Relaxed structures from a DFT study of gaseous SbBr2(NH2); name: amidodibromoantimony

They can include metastable forms and fragments. An ion may have rearranged or come apart. Learned potentials proposed many of the starting structures.

The neutral form of SbBr2(NH2) (2 Br, 2 H, 1 N and 1 Sb atoms, singlet), relaxed in ωB97X-D3(BJ):
6
pbc="F F F"
Sb 0.215 -0.081 -1.189
Br 1.257 -2.154 -0.249
Br 1.97 1.488 -0.43
N -1.022 0.412 0.293
H -0.58 0.513 1.199
H -1.841 -0.178 0.376

The cation of SbBr2(NH2) (2 Br, 2 H, 1 N and 1 Sb atoms, charge +1, doublet), relaxed in ωB97X-D3(BJ):
6
pbc="F F F"
Sb 0.519 -0.412 -0.777
Br 1.778 -1.831 0.701
Br 1.756 1.616 -1.161
N -0.973 0.193 0.369
H -1.523 -0.519 0.842
H -1.556 0.953 0.026

The anion of SbBr2(NH2) (2 Br, 2 H, 1 N and 1 Sb atoms, charge -1, doublet), relaxed in ωB97X-D3(BJ):
6
pbc="F F F"
Sb 1.045 -0.215 -0.63
Br 0.12 -2.806 -0.745
Br 1.575 2.438 -0.108
N -0.78 0.2 0.141
H -0.758 0.995 0.766
H -1.202 -0.611 0.575

The neutral form of SbBr(NH2) (1 Br, 2 H, 1 N and 1 Sb atoms, doublet), relaxed in ωB97X-D3(BJ):
5
pbc="F F F"
Sb 0.331 0.041 -1.402
Br -1.897 -1.095 -1.224
N 0.701 0.421 0.532
H 0.03 1.031 0.983
H 0.835 -0.398 1.111

The cation of SbBr(NH2) (1 Br, 2 H, 1 N and 1 Sb atoms, charge +1, singlet), relaxed in ωB97X-D3(BJ):
5
pbc="F F F"
Sb 0.275 -0.721 -1.167
Br -2.112 -0.547 -1.195
N 0.555 0.239 0.472
H -0.195 0.633 1.028
H 1.477 0.397 0.862

The anion of SbBr(NH2) (1 Br, 2 H, 1 N and 1 Sb atoms, charge -1, singlet), relaxed in ωB97X-D3(BJ):
5
pbc="F F F"
Sb 0.409 0.074 -1.442
Br -1.949 -1.117 -1.196
N 0.73 0.429 0.56
H 0.03 1.033 0.971
H 0.78 -0.419 1.108
